Relaxed structures from a DFT study of gaseous MoO(OMe); name: methoxooxomolybdenum

They can include metastable forms and fragments. An ion may have rearranged or come apart. Learned potentials proposed many of the starting structures.

The neutral form of MoO(OMe) (1 C, 3 H, 1 Mo and 2 O atoms, quartet), relaxed in ωB97X-D3(BJ):
7
pbc="F F F"
Mo 0.856 1.322 1.355
O 2.507 1.473 1.595
C -0.679 -0.599 -0.629
O -0.413 0.373 0.351
H -1.535 -1.204 -0.318
H -0.919 -0.112 -1.579
H 0.184 -1.255 -0.776

The cation of MoO(OMe) (1 C, 3 H, 1 Mo and 2 O atoms, charge +1, triplet), relaxed in ωB97X-D3(BJ):
7
pbc="F F F"
Mo 0.943 1.411 1.234
O 2.518 1.078 1.489
C -0.711 -0.562 -0.593
O -0.305 0.522 0.261
H -1.683 -0.907 -0.242
H -0.788 -0.177 -1.609
H 0.025 -1.364 -0.54

The anion of MoO(OMe) (1 C, 3 H, 1 Mo and 2 O atoms, charge -1, triplet), relaxed in ωB97X-D3(BJ):
7
pbc="F F F"
Mo 0.281 1.537 1.38
O 1.772 2.115 1.973
C -0.402 -0.759 -0.695
O -0.566 0.272 0.215
H -1.238 -1.472 -0.625
H -0.375 -0.375 -1.726
H 0.529 -1.317 -0.522
